Relaxed structures from a DFT study of W(NtBu)2(NMe2)2 adsorbed on hydroxylated monoclinic HfO2(-111), with 2.3 terminal OH, 2.3 bridging OH and 2.3 H2O per nm²

They can include metastable forms and reference structures, such as a clean host or a free molecule. Learned potentials proposed many of the starting structures, and made any amorphous part.

A slab (C12H62Hf48N4O112W), relaxed in r2SCAN+rVV10 with the first 72 atoms held:
239
Lattice="14.5298 0 0 -5.9445 12.018 0 0 0 35" pbc="T T F"
H 2.18 3.369 5
H 9.445 3.369 5
H -0.793 9.378 5
H 6.472 9.378 5
O 3.929 0.6 5.249
O 11.194 0.6 5.249
H 3.527 1.527 5.204
H 10.792 1.527 5.204
H 0.205 6.006 5.15
H 7.47 6.006 5.15
O 0.957 6.609 5.249
O 8.222 6.609 5.249
H 0.555 7.536 5.204
H 7.819 7.536 5.204
H -2.767 12.015 5.15
H 4.498 12.015 5.15
O 2.861 2.971 5.549
O 10.126 2.971 5.549
O -0.111 8.98 5.549
O 7.154 8.98 5.549
H 4.6 4.389 5.776
H 11.865 4.389 5.776
H 1.628 10.398 5.776
H 8.893 10.398 5.776
O -1.87 4.726 6.223
O 5.395 4.726 6.223
O -4.842 10.735 6.223
O 2.423 10.735 6.223
O 6.437 1.038 6.784
O 13.701 1.038 6.784
O 3.464 7.047 6.784
O 10.729 7.047 6.784
O 0.894 4.283 6.934
O 8.159 4.283 6.934
O -2.079 10.292 6.934
O 5.186 10.292 6.934
Hf -0.883 3.156 7.337
Hf 6.381 3.156 7.337
Hf -3.856 9.165 7.337
Hf 3.409 9.165 7.337
Hf 4.547 0.285 7.419
Hf 11.812 0.285 7.419
Hf 1.575 6.294 7.419
Hf 8.84 6.294 7.419
O 4.473 2.422 7.485
O 11.738 2.422 7.485
O 1.501 8.431 7.485
O 8.766 8.431 7.485
O 2.497 0.797 7.561
O 9.762 0.797 7.561
Hf 2.481 2.946 7.597
Hf 9.746 2.946 7.597
O -0.475 6.806 7.561
O 6.79 6.806 7.561
Hf -0.491 8.954 7.597
Hf 6.773 8.954 7.597
Hf 0.632 0.088 7.899
Hf 7.897 0.088 7.899
Hf -2.34 6.097 7.899
Hf 4.925 6.097 7.899
O 3.103 4.87 8.197
O 10.367 4.87 8.197
O 0.13 10.88 8.197
O 7.395 10.88 8.197
O 0.626 2.219 8.479
O 7.891 2.219 8.479
O -2.346 8.228 8.479
O 4.919 8.228 8.479
O -1.35 4.4 8.805
O 5.915 4.4 8.805
O -4.323 10.409 8.805
O 2.942 10.409 8.805
O 4.663 0.568 9.461
O 11.939 0.571 9.461
O 1.696 6.571 9.455
O 8.963 6.567 9.452
O 2.816 2.798 9.845
O 10.088 2.802 9.841
O -0.158 8.803 9.841
O 7.113 8.81 9.831
O 0.329 0.154 10.029
O 7.59 0.153 10.019
O -2.647 6.153 10.02
O 4.61 6.155 10.021
Hf 2.749 4.958 10.356
Hf 10.019 4.96 10.356
Hf -0.228 10.979 10.357
Hf 7.041 10.978 10.358
Hf 8.196 2.117 10.617
O 0.861 4.233 10.593
O 8.131 4.239 10.6
Hf -2.045 8.116 10.614
Hf 5.225 8.118 10.607
O -2.106 10.248 10.604
O 5.155 10.252 10.581
Hf 0.934 2.124 10.661
O -1.061 2.576 10.84
O 6.198 2.579 10.813
Hf -1.125 4.699 10.819
Hf 6.128 4.707 10.808
O -4.038 8.594 10.803
O 3.228 8.583 10.831
Hf -4.102 10.726 10.806
Hf 3.162 10.726 10.801
Hf 11.582 1.845 11.044
Hf 4.315 1.853 11.049
Hf 1.343 7.853 11.03
Hf 8.613 7.855 11.016
O 2.432 0.677 11.408
O 9.706 0.671 11.388
O -0.536 6.657 11.396
O 6.742 6.664 11.371
O 4.243 4.015 11.576
O 11.521 4.021 11.584
O 1.276 10.039 11.561
O 8.542 10.028 11.567
O 5.37 0.242 11.941
O 12.645 0.239 11.949
O 2.354 6.211 11.938
O 9.691 6.254 11.925
O 8.385 2.406 12.632
O -1.861 8.396 12.627
O 5.463 8.446 12.595
O 1.145 2.455 12.7
O 6.458 4.586 12.935
O -3.794 10.599 12.93
O 3.469 10.632 12.919
O -0.802 4.578 12.996
O 8.257 7.933 13.148
O 3.958 1.948 13.207
O 11.22 1.935 13.185
O 0.985 7.961 13.162
Hf 2.136 0.726 13.536
Hf 9.401 0.729 13.523
Hf -0.825 6.724 13.515
Hf 6.434 6.73 13.496
O 4.547 6.046 13.627
Hf 11.838 3.847 13.799
Hf 4.598 3.882 13.808
Hf 8.857 9.846 13.759
Hf 1.596 9.881 13.77
O 7.542 0 13.884
O 9.835 4.391 13.867
O -2.685 5.997 13.913
Hf 2.552 6.552 13.946
O -0.399 10.39 13.885
O 6.871 10.392 13.866
O -5.661 11.979 13.902
Hf 5.479 0.515 13.971
Hf 12.767 0.508 13.988
Hf 9.78 6.519 13.951
Hf 7.932 3.667 14.102
O 2.63 4.389 14.111
Hf -2.302 9.668 14.088
Hf 4.97 9.693 14.051
Hf 0.675 3.677 14.265
O 3.187 8.579 14.413
O -1.135 2.499 14.525
O 6.16 2.479 14.453
O -4.078 8.539 14.479
O 0.672 5.837 14.615
O 7.907 5.795 14.616
O -2.348 11.775 14.644
O 4.922 11.794 14.633
O 1.69 2.019 15.197
O 8.955 2.114 15.206
O -1.277 8.113 15.199
O 5.912 8.092 15.166
H 9.774 2.515 15.565
H 6.737 8.438 15.578
H -0.465 8.501 15.58
O 11.298 3.72 15.826
O 4.901 4.424 15.784
O 8.274 9.493 15.761
O 1.158 9.751 15.826
H 1.315 1.646 16.011
H 4.168 7.23 15.952
H 4.046 5.683 16.128
O 3.497 6.533 16.06
H 7.663 10.953 16.107
O 7.323 11.902 16.139
O 6.085 0.15 16.171
H 6.855 0.731 16.244
H 10.707 5.236 16.181
O 10.366 6.183 16.171
H 11.161 6.735 16.215
H 0.521 11.235 16.189
H 8.969 9.06 16.265
H 1.854 9.34 16.347
H 11.918 3.255 16.403
H 5.298 3.776 16.369
H 13.958 0.379 16.626
H -0.173 6.132 16.622
H -4.096 11.294 16.578
H 1.958 5.341 16.691
H -1.575 5.112 16.949
H 2.373 3.652 17.011
N 0.296 4.11 16.987
C -0.539 5.308 17.233
H 3.243 1.293 17.257
C 1.703 4.468 17.278
H 10.573 1.484 17.59
C -4.229 11.077 17.64
H 11.992 0.448 17.759
H -5.161 10.528 17.777
N 0.613 1.208 17.948
H -3.397 10.447 17.964
C 11.442 1.26 18.22
C 3.028 1.082 18.306
W -0.316 2.695 18.314
H 1.842 4.723 18.336
H -0.499 5.618 18.286
N 12.273 2.453 18.355
H 10.625 3.755 18.416
C 1.69 0.352 18.454
H 3.839 0.459 18.69
H 3.011 2.021 18.864
C 11.511 3.517 19.014
H 12.1 4.428 19.117
H 11.073 0.951 19.206
C 1.423 0.018 19.922
N 0.159 3.353 19.86
H 11.19 3.195 20.012
H -5.484 11.531 20.03
H -3.738 11.381 20.309
H 1.403 0.93 20.517
H 2.534 4.34 20.645
H 0.553 5.911 20.558
H -1.039 5.369 21.116
C 0.492 3.831 21.175
H 2.355 2.719 21.328
C 0.035 5.29 21.291
C 2.006 3.749 21.396
H 0.056 1.927 22.125
H -1.321 3.035 22.055
C -0.243 2.972 22.21
H 0.253 5.676 22.288
H 2.263 4.137 22.384
H -0.014 3.319 23.22

A slab (C12H62Hf48N4O112W), relaxed in r2SCAN+rVV10 with the first 72 atoms held:
239
Lattice="14.5298 0 0 -5.9445 12.018 0 0 0 35" pbc="T T F"
H 2.18 3.369 5
H 9.445 3.369 5
H -0.793 9.378 5
H 6.472 9.378 5
O 3.929 0.6 5.249
O 11.194 0.6 5.249
H 3.527 1.527 5.204
H 10.792 1.527 5.204
H 0.205 6.006 5.15
H 7.47 6.006 5.15
O 0.957 6.609 5.249
O 8.222 6.609 5.249
H 0.555 7.536 5.204
H 7.819 7.536 5.204
H -2.767 12.015 5.15
H 4.498 12.015 5.15
O 2.861 2.971 5.549
O 10.126 2.971 5.549
O -0.111 8.98 5.549
O 7.154 8.98 5.549
H 4.6 4.389 5.776
H 11.865 4.389 5.776
H 1.628 10.398 5.776
H 8.893 10.398 5.776
O -1.87 4.726 6.223
O 5.395 4.726 6.223
O -4.842 10.735 6.223
O 2.423 10.735 6.223
O 6.437 1.038 6.784
O 13.701 1.038 6.784
O 3.464 7.047 6.784
O 10.729 7.047 6.784
O 0.894 4.283 6.934
O 8.159 4.283 6.934
O -2.079 10.292 6.934
O 5.186 10.292 6.934
Hf -0.883 3.156 7.337
Hf 6.381 3.156 7.337
Hf -3.856 9.165 7.337
Hf 3.409 9.165 7.337
Hf 4.547 0.285 7.419
Hf 11.812 0.285 7.419
Hf 1.575 6.294 7.419
Hf 8.84 6.294 7.419
O 4.473 2.422 7.485
O 11.738 2.422 7.485
O 1.501 8.431 7.485
O 8.766 8.431 7.485
O 2.497 0.797 7.561
O 9.762 0.797 7.561
Hf 2.481 2.946 7.597
Hf 9.746 2.946 7.597
O -0.475 6.806 7.561
O 6.79 6.806 7.561
Hf -0.491 8.954 7.597
Hf 6.773 8.954 7.597
Hf 0.632 0.088 7.899
Hf 7.897 0.088 7.899
Hf -2.34 6.097 7.899
Hf 4.925 6.097 7.899
O 3.103 4.87 8.197
O 10.367 4.87 8.197
O 0.13 10.88 8.197
O 7.395 10.88 8.197
O 0.626 2.219 8.479
O 7.891 2.219 8.479
O -2.346 8.228 8.479
O 4.919 8.228 8.479
O -1.35 4.4 8.805
O 5.915 4.4 8.805
O -4.323 10.409 8.805
O 2.942 10.409 8.805
O 4.665 0.567 9.46
O 11.94 0.571 9.457
O 1.7 6.575 9.456
O 8.966 6.574 9.457
O 2.818 2.798 9.843
O 10.088 2.804 9.839
O -0.157 8.803 9.839
O 7.114 8.807 9.834
O 0.328 0.153 10.027
O 7.587 0.151 10.02
O -2.646 6.156 10.021
O 4.615 6.156 10.023
Hf 2.75 4.96 10.357
Hf 10.017 4.965 10.357
Hf -0.228 10.976 10.357
Hf 7.042 10.975 10.358
Hf 0.935 2.122 10.649
Hf 8.197 2.117 10.613
O 0.863 4.234 10.584
O 8.13 4.242 10.597
Hf -2.042 8.117 10.615
Hf 5.226 8.12 10.611
O -2.108 10.246 10.605
O 5.153 10.25 10.577
O -1.059 2.576 10.842
O 6.199 2.58 10.814
Hf -1.123 4.703 10.816
Hf 6.129 4.707 10.81
O -4.037 8.591 10.809
O 3.228 8.581 10.832
Hf -4.105 10.722 10.808
Hf 3.16 10.722 10.801
Hf 11.583 1.844 11.038
Hf 4.318 1.854 11.045
Hf 1.342 7.852 11.033
Hf 8.613 7.86 11.03
O 2.434 0.674 11.402
O 9.704 0.669 11.381
O -0.532 6.662 11.395
O 6.745 6.666 11.381
O 4.244 4.018 11.574
O 11.521 4.024 11.577
O 1.272 10.032 11.563
O 8.542 10.028 11.569
O 5.369 0.237 11.94
O 12.631 0.228 11.942
O 2.358 6.215 11.943
O 9.681 6.252 11.937
O 8.392 2.416 12.624
O -1.85 8.399 12.629
O 5.468 8.451 12.603
O 1.16 2.462 12.682
O 6.455 4.588 12.942
O -3.789 10.597 12.938
O 3.465 10.623 12.915
O -0.792 4.587 12.978
O 3.972 1.948 13.198
O 11.222 1.937 13.176
O 8.261 7.945 13.176
O 0.988 7.954 13.177
Hf 2.143 0.723 13.526
Hf 9.4 0.729 13.511
Hf -0.819 6.719 13.521
Hf 6.44 6.731 13.499
O 4.556 6.05 13.664
Hf 4.594 3.879 13.815
Hf 11.844 3.851 13.785
Hf 1.6 9.88 13.775
Hf 8.865 9.863 13.791
O 7.539 0.003 13.866
O 9.845 4.393 13.89
O -2.682 5.999 13.895
O -0.397 10.394 13.899
O 6.881 10.393 13.906
O -5.668 11.998 13.859
Hf 5.486 0.518 13.969
Hf 12.768 0.521 13.98
Hf 2.546 6.547 13.958
Hf 9.786 6.521 13.965
Hf 7.943 3.664 14.1
O 2.625 4.409 14.08
Hf -2.296 9.663 14.089
Hf 4.971 9.7 14.058
Hf 0.683 3.664 14.231
O 3.193 8.579 14.425
O -1.12 2.513 14.485
O 6.169 2.493 14.464
O -4.07 8.533 14.489
O 0.654 5.82 14.648
O 7.904 5.792 14.628
O 4.906 11.794 14.608
O -2.347 11.781 14.655
O 1.725 2.036 15.147
O 8.951 2.101 15.198
O -1.283 8.103 15.206
O 5.915 8.093 15.185
H 9.769 2.469 15.59
H 6.716 8.422 15.633
H -0.473 8.472 15.604
O 11.356 3.673 15.817
O 4.733 4.295 15.838
O 8.419 9.698 15.84
O 1.182 9.784 15.835
H 4.166 7.187 15.968
H 1.711 1.726 16.071
O 3.471 6.516 16.08
O 7.216 11.999 16.112
O 6.104 0.169 16.169
H 6.875 0.752 16.23
H 10.75 5.222 16.197
H 3.981 5.648 16.162
O 10.404 6.162 16.173
H 11.196 6.716 16.227
H 7.715 11.132 16.184
H 0.545 11.252 16.19
H 12.049 3.2 16.291
H 9.117 9.256 16.333
H 5.325 3.75 16.359
H 1.88 9.38 16.358
H -0.779 5.765 16.744
H 13.385 0.596 16.845
H 1.556 5.665 16.789
H -3.596 11.464 16.834
H 2.431 4.148 16.911
N 0.326 4.032 17.222
H 11.057 0.742 17.253
H 3.864 1.278 17.309
C 1.617 4.734 17.345
C -0.744 4.997 17.525
H -5.228 11.458 17.539
H -1.713 4.506 17.587
C -4.199 11.762 17.701
N 1.842 1.189 17.889
H 10.767 2.325 17.999
C 10.947 1.268 18.203
C 3.231 1.576 18.153
H 3.32 2.654 18.286
N 13.362 1.587 18.382
W 0.406 2.422 18.426
H 1.855 4.981 18.389
H -0.55 5.496 18.485
H 6.575 11.049 18.478
H -3.811 11.238 18.584
H 10.07 0.867 18.716
H 3.603 1.078 19.057
C 12.187 1.091 19.088
C 6.459 11.623 19.398
H 5.601 11.225 19.944
N 0.777 3.049 20.017
H 7.353 11.49 20.011
H 11.889 2.938 20.18
C 12.004 1.872 20.389
H 2.341 5.103 20.755
H 11.114 1.522 20.916
H 3.215 3.574 20.939
H 12.871 1.74 21.036
H -0.127 5.224 21.287
C 1.091 3.435 21.365
C 2.423 4.197 21.357
H 2.01 1.528 21.824
H -0.97 3.81 21.934
C -0.018 4.338 21.915
H 0.29 1.612 22.232
C 1.226 2.173 22.224
H 2.703 4.481 22.374
H 0.225 4.659 22.93
H 1.482 2.437 23.252

A slab (C12H62Hf48N4O112W), relaxed in r2SCAN+rVV10 with the first 72 atoms held:
239
Lattice="14.5298 0 0 -5.9445 12.018 0 0 0 35" pbc="T T F"
H 2.18 3.369 5
H 9.445 3.369 5
H -0.793 9.378 5
H 6.472 9.378 5
O 3.929 0.6 5.249
O 11.194 0.6 5.249
H 3.527 1.527 5.204
H 10.792 1.527 5.204
H 0.205 6.006 5.15
H 7.47 6.006 5.15
O 0.957 6.609 5.249
O 8.222 6.609 5.249
H 0.555 7.536 5.204
H 7.819 7.536 5.204
H -2.767 12.015 5.15
H 4.498 12.015 5.15
O 2.861 2.971 5.549
O 10.126 2.971 5.549
O -0.111 8.98 5.549
O 7.154 8.98 5.549
H 4.6 4.389 5.776
H 11.865 4.389 5.776
H 1.628 10.398 5.776
H 8.893 10.398 5.776
O -1.87 4.726 6.223
O 5.395 4.726 6.223
O -4.842 10.735 6.223
O 2.423 10.735 6.223
O 6.437 1.038 6.784
O 13.701 1.038 6.784
O 3.464 7.047 6.784
O 10.729 7.047 6.784
O 0.894 4.283 6.934
O 8.159 4.283 6.934
O -2.079 10.292 6.934
O 5.186 10.292 6.934
Hf -0.883 3.156 7.337
Hf 6.381 3.156 7.337
Hf -3.856 9.165 7.337
Hf 3.409 9.165 7.337
Hf 4.547 0.285 7.419
Hf 11.812 0.285 7.419
Hf 1.575 6.294 7.419
Hf 8.84 6.294 7.419
O 4.473 2.422 7.485
O 11.738 2.422 7.485
O 1.501 8.431 7.485
O 8.766 8.431 7.485
O 2.497 0.797 7.561
O 9.762 0.797 7.561
Hf 2.481 2.946 7.597
Hf 9.746 2.946 7.597
O -0.475 6.806 7.561
O 6.79 6.806 7.561
Hf -0.491 8.954 7.597
Hf 6.773 8.954 7.597
Hf 0.632 0.088 7.899
Hf 7.897 0.088 7.899
Hf -2.34 6.097 7.899
Hf 4.925 6.097 7.899
O 3.103 4.87 8.197
O 10.367 4.87 8.197
O 0.13 10.88 8.197
O 7.395 10.88 8.197
O 0.626 2.219 8.479
O 7.891 2.219 8.479
O -2.346 8.228 8.479
O 4.919 8.228 8.479
O -1.35 4.4 8.805
O 5.915 4.4 8.805
O -4.323 10.409 8.805
O 2.942 10.409 8.805
O 4.666 0.564 9.458
O 11.932 0.563 9.46
O 1.696 6.574 9.459
O 8.958 6.572 9.459
O 2.817 2.797 9.839
O 10.082 2.796 9.839
O -0.155 8.807 9.84
O 7.11 8.806 9.839
O 0.325 0.147 10.023
O 7.59 0.148 10.021
O -2.647 6.157 10.023
O 4.618 6.158 10.021
Hf 2.747 4.965 10.359
Hf 10.012 4.965 10.361
Hf -0.225 10.974 10.359
Hf 7.041 10.973 10.361
Hf 0.931 2.111 10.618
Hf 8.197 2.11 10.617
O 0.865 4.237 10.602
O 8.13 4.237 10.607
Hf -2.041 8.121 10.621
Hf 5.225 8.12 10.618
O -2.108 10.247 10.605
O 5.158 10.246 10.605
O -1.066 2.577 10.813
O 6.198 2.58 10.812
Hf -1.133 4.707 10.809
Hf 6.132 4.709 10.809
O -4.039 8.588 10.812
O 3.227 8.587 10.816
Hf -4.106 10.715 10.812
Hf 3.159 10.716 10.81
Hf 11.582 1.844 11.038
Hf 4.318 1.85 11.036
Hf 1.345 7.858 11.038
Hf 8.611 7.856 11.04
O 2.44 0.66 11.397
O 9.706 0.658 11.397
O -0.531 6.671 11.394
O 6.734 6.67 11.397
O 4.246 4.023 11.57
O 11.512 4.017 11.572
O 1.273 10.031 11.574
O 8.539 10.028 11.576
O 5.378 0.243 11.938
O 12.642 0.237 11.944
O 2.402 6.246 11.941
O 9.672 6.252 11.939
O 1.122 2.407 12.632
O 8.383 2.398 12.63
O -1.857 8.417 12.634
O 5.416 8.415 12.632
O -0.824 4.586 12.94
O 6.437 4.593 12.941
O 3.466 10.6 12.945
O -3.798 10.597 12.95
O 3.959 1.947 13.182
O 11.224 1.934 13.186
O 0.991 7.95 13.185
O 8.25 7.946 13.189
Hf 2.136 0.719 13.522
Hf 9.403 0.718 13.528
Hf -0.834 6.727 13.521
Hf 6.432 6.726 13.527
Hf 4.573 3.861 13.801
Hf 11.834 3.855 13.793
Hf 1.6 9.869 13.804
Hf 8.865 9.864 13.804
O 2.581 4.388 13.911
O 9.84 4.388 13.882
O -2.692 6 13.873
O 4.568 6.012 13.87
O -0.395 10.402 13.906
O 6.872 10.399 13.909
O -5.668 12.015 13.878
O 1.598 12.017 13.877
Hf 5.49 0.524 13.966
Hf 12.754 0.516 13.978
Hf 2.517 6.527 13.973
Hf 9.789 6.528 13.977
Hf 0.673 3.664 14.102
Hf 7.942 3.664 14.094
Hf -2.295 9.671 14.117
Hf 4.968 9.671 14.1
O -1.107 2.531 14.487
O 6.158 2.531 14.482
O -4.079 8.528 14.482
O 3.186 8.54 14.489
O 0.635 5.782 14.626
O 7.892 5.779 14.635
O -2.335 11.808 14.614
O 4.923 11.79 14.637
O 1.68 2.094 15.203
O 8.946 2.101 15.196
O -1.253 8.094 15.167
O 5.973 8.105 15.201
H 2.483 2.447 15.627
H 9.754 2.458 15.614
H -0.448 8.466 15.573
H 6.777 8.46 15.624
O 11.352 3.729 15.829
O 1.16 9.788 15.849
O 8.431 9.762 15.849
O 4.158 3.797 15.853
O 10.313 6.103 16.132
O 6.087 0.19 16.163
O 13.354 0.174 16.169
H 10.735 5.182 16.17
H 3.514 5.257 16.198
O 3.118 6.187 16.166
H 0.516 11.273 16.206
H 7.787 11.261 16.21
H 6.857 0.77 16.253
H 14.119 0.756 16.279
H 3.875 6.782 16.265
H 4.849 3.397 16.389
H 12.045 3.367 16.388
H 9.108 9.334 16.383
H 1.831 9.373 16.399
H 10.967 6.715 16.494
H -3.147 9.717 16.727
H -1.237 5.382 16.893
H -2.214 11.218 16.995
H 0.305 4.664 17.393
H -1.509 9.639 17.411
C -2.429 10.224 17.388
H -0.431 7.684 17.497
H 8.205 6.772 17.588
C -0.688 4.966 17.741
H 1.144 6.978 17.899
H 9.232 4.655 18.006
H -1.218 4.088 18.119
H -5.051 10.744 18.108
C 0.165 7.25 18.3
H 1.885 0.164 18.404
C 8.419 7.065 18.626
H 8.526 8.148 18.675
C -3.033 10.308 18.793
C -4.296 11.178 18.767
C -0.558 6.019 18.851
C 9.52 4.966 19.019
N 9.63 6.412 19.094
H 0.288 7.999 19.085
H 7.556 6.778 19.241
H 10.471 4.494 19.265
N -1.87 6.374 19.321
N -3.383 8.995 19.258
H -1.721 11.922 19.418
H 8.758 4.594 19.716
H 1.238 5.15 19.702
C -2 10.919 19.748
W -3.301 7.31 19.788
H -1.104 10.297 19.775
H -4.723 11.258 19.768
C 0.232 5.429 20.025
H -0.268 4.541 20.415
H 0.315 6.162 20.829
H -2.409 10.979 20.758
N -3.295 7.335 21.751
H -4.475 9.067 21.875
H -2.08 5.645 22.002
C -3.999 8.338 22.529
C -2.619 6.375 22.602
H 11.193 5.84 23.24
H 9.754 7.878 23.155
H -3.306 8.868 23.197
H -1.903 6.88 23.266

A slab (C12H62Hf48N4O112W), relaxed in r2SCAN+rVV10 with the first 72 atoms held:
239
Lattice="14.5298 0 0 -5.9445 12.018 0 0 0 35" pbc="T T F"
H 2.18 3.369 5
H 9.445 3.369 5
H -0.793 9.378 5
H 6.472 9.378 5
O 3.929 0.6 5.249
O 11.194 0.6 5.249
H 3.527 1.527 5.204
H 10.792 1.527 5.204
H 0.205 6.006 5.15
H 7.47 6.006 5.15
O 0.957 6.609 5.249
O 8.222 6.609 5.249
H 0.555 7.536 5.204
H 7.819 7.536 5.204
H -2.767 12.015 5.15
H 4.498 12.015 5.15
O 2.861 2.971 5.549
O 10.126 2.971 5.549
O -0.111 8.98 5.549
O 7.154 8.98 5.549
H 4.6 4.389 5.776
H 11.865 4.389 5.776
H 1.628 10.398 5.776
H 8.893 10.398 5.776
O -1.87 4.726 6.223
O 5.395 4.726 6.223
O -4.842 10.735 6.223
O 2.423 10.735 6.223
O 6.437 1.038 6.784
O 13.701 1.038 6.784
O 3.464 7.047 6.784
O 10.729 7.047 6.784
O 0.894 4.283 6.934
O 8.159 4.283 6.934
O -2.079 10.292 6.934
O 5.186 10.292 6.934
Hf -0.883 3.156 7.337
Hf 6.381 3.156 7.337
Hf -3.856 9.165 7.337
Hf 3.409 9.165 7.337
Hf 4.547 0.285 7.419
Hf 11.812 0.285 7.419
Hf 1.575 6.294 7.419
Hf 8.84 6.294 7.419
O 4.473 2.422 7.485
O 11.738 2.422 7.485
O 1.501 8.431 7.485
O 8.766 8.431 7.485
O 2.497 0.797 7.561
O 9.762 0.797 7.561
Hf 2.481 2.946 7.597
Hf 9.746 2.946 7.597
O -0.475 6.806 7.561
O 6.79 6.806 7.561
Hf -0.491 8.954 7.597
Hf 6.773 8.954 7.597
Hf 0.632 0.088 7.899
Hf 7.897 0.088 7.899
Hf -2.34 6.097 7.899
Hf 4.925 6.097 7.899
O 3.103 4.87 8.197
O 10.367 4.87 8.197
O 0.13 10.88 8.197
O 7.395 10.88 8.197
O 0.626 2.219 8.479
O 7.891 2.219 8.479
O -2.346 8.228 8.479
O 4.919 8.228 8.479
O -1.35 4.4 8.805
O 5.915 4.4 8.805
O -4.323 10.409 8.805
O 2.942 10.409 8.805
O 4.665 0.567 9.46
O 11.94 0.571 9.458
O 1.7 6.575 9.456
O 8.966 6.574 9.457
O 2.818 2.798 9.843
O 10.087 2.804 9.839
O -0.157 8.803 9.839
O 7.114 8.807 9.834
O 0.327 0.153 10.027
O 7.587 0.151 10.02
O -2.646 6.156 10.021
O 4.615 6.156 10.023
Hf 2.75 4.96 10.358
Hf 10.016 4.965 10.357
Hf -0.228 10.976 10.357
Hf 7.042 10.975 10.359
Hf 0.935 2.122 10.648
Hf 8.197 2.117 10.613
O 0.862 4.234 10.584
O 8.13 4.242 10.597
Hf -2.043 8.117 10.615
Hf 5.225 8.12 10.611
O -2.108 10.246 10.605
O 5.153 10.25 10.578
O -1.059 2.576 10.842
O 6.199 2.579 10.814
Hf -1.124 4.703 10.816
Hf 6.129 4.707 10.81
O -4.037 8.591 10.81
O 3.228 8.581 10.832
Hf -4.106 10.722 10.809
Hf 3.16 10.722 10.801
Hf 11.583 1.844 11.039
Hf 4.317 1.854 11.046
Hf 1.342 7.852 11.034
Hf 8.613 7.859 11.03
O 2.434 0.673 11.402
O 9.704 0.669 11.381
O -0.532 6.662 11.395
O 6.744 6.666 11.381
O 4.244 4.018 11.575
O 11.521 4.024 11.577
O 1.271 10.032 11.563
O 8.541 10.028 11.57
O 5.368 0.237 11.941
O 12.631 0.229 11.943
O 2.358 6.215 11.943
O 9.68 6.252 11.937
O 8.392 2.416 12.625
O -1.85 8.399 12.629
O 5.467 8.45 12.603
O 1.161 2.461 12.68
O 6.455 4.588 12.943
O -3.79 10.597 12.938
O 3.465 10.622 12.915
O -0.792 4.587 12.977
O 3.971 1.947 13.199
O 11.221 1.938 13.177
O 8.261 7.944 13.176
O 0.987 7.954 13.178
Hf 2.143 0.723 13.527
Hf 9.399 0.728 13.511
Hf -0.819 6.719 13.522
Hf 6.44 6.731 13.5
O 4.555 6.049 13.666
Hf 4.594 3.879 13.816
Hf 11.844 3.851 13.786
Hf 1.599 9.879 13.776
Hf 8.864 9.863 13.792
O 7.538 0.002 13.866
O 9.845 4.393 13.892
O -2.683 5.999 13.894
O -0.397 10.393 13.899
O 6.88 10.393 13.905
O -5.668 11.998 13.864
Hf 5.485 0.517 13.97
Hf 12.767 0.52 13.982
Hf 2.545 6.546 13.959
Hf 9.786 6.521 13.966
Hf 7.943 3.664 14.101
O 2.625 4.408 14.078
Hf -2.297 9.663 14.09
Hf 4.97 9.699 14.059
Hf 0.683 3.664 14.226
O 3.192 8.578 14.425
O -1.119 2.512 14.485
O 6.169 2.492 14.464
O -4.07 8.533 14.49
O 0.653 5.819 14.649
O 7.904 5.792 14.629
O 4.906 11.794 14.608
O -2.349 11.78 14.656
O 1.722 2.038 15.148
O 8.95 2.1 15.198
O -1.283 8.103 15.206
O 5.915 8.093 15.185
H 9.769 2.466 15.59
H 6.717 8.423 15.632
H -0.473 8.472 15.605
O 11.363 3.68 15.819
O 4.728 4.292 15.839
O 8.414 9.693 15.839
O 1.182 9.785 15.835
H 4.163 7.183 15.97
H 1.678 1.716 16.067
O 3.467 6.513 16.081
O 7.212 11.994 16.114
O 6.102 0.169 16.169
H 6.872 0.753 16.232
H 10.753 5.226 16.197
H 3.975 5.644 16.164
O 10.404 6.164 16.173
H 11.194 6.722 16.227
H 7.712 11.128 16.189
H 0.544 11.253 16.191
H 12.057 3.21 16.294
H 9.111 9.25 16.333
H 5.317 3.745 16.362
H 1.881 9.383 16.36
H 1.554 5.666 16.806
H -0.774 5.783 16.756
H -3.67 11.441 16.833
H 13.366 0.591 16.852
H 2.42 4.146 16.935
H 11.051 0.673 17.227
N 0.314 4.043 17.243
H 3.814 1.263 17.294
C 1.608 4.737 17.366
C -0.752 5.015 17.537
H -1.724 4.531 17.59
H -5.281 11.441 17.582
C -4.249 11.748 17.712
N 1.796 1.175 17.886
H 10.71 2.286 17.882
C 10.906 1.245 18.145
C 3.187 1.56 18.143
H 3.279 2.638 18.277
N 13.313 1.615 18.368
W 0.372 2.421 18.429
H 1.845 4.986 18.41
H -0.562 5.512 18.498
H 6.57 11.076 18.59
H -3.837 11.231 18.588
H 10.025 0.852 18.658
H 3.562 1.06 19.044
C 12.125 1.142 19.07
C 6.412 11.699 19.473
N 0.744 3.025 20.029
H 11.767 3.047 20.036
H 5.544 11.314 20.011
H 7.288 11.619 20.121
C 11.892 1.998 20.314
H 10.992 1.667 20.836
H 2.483 4.914 20.789
H 12.741 1.921 20.994
H 3.186 3.312 21.06
H 0.022 5.304 21.224
C 1.042 3.401 21.383
C 2.443 4.025 21.42
H -0.996 3.993 21.838
H 1.745 1.422 21.912
C 0.006 4.422 21.866
H 0.029 1.685 22.251
C 1.015 2.151 22.268
H 2.704 4.313 22.441
H 0.227 4.732 22.889
H 1.257 2.411 23.301
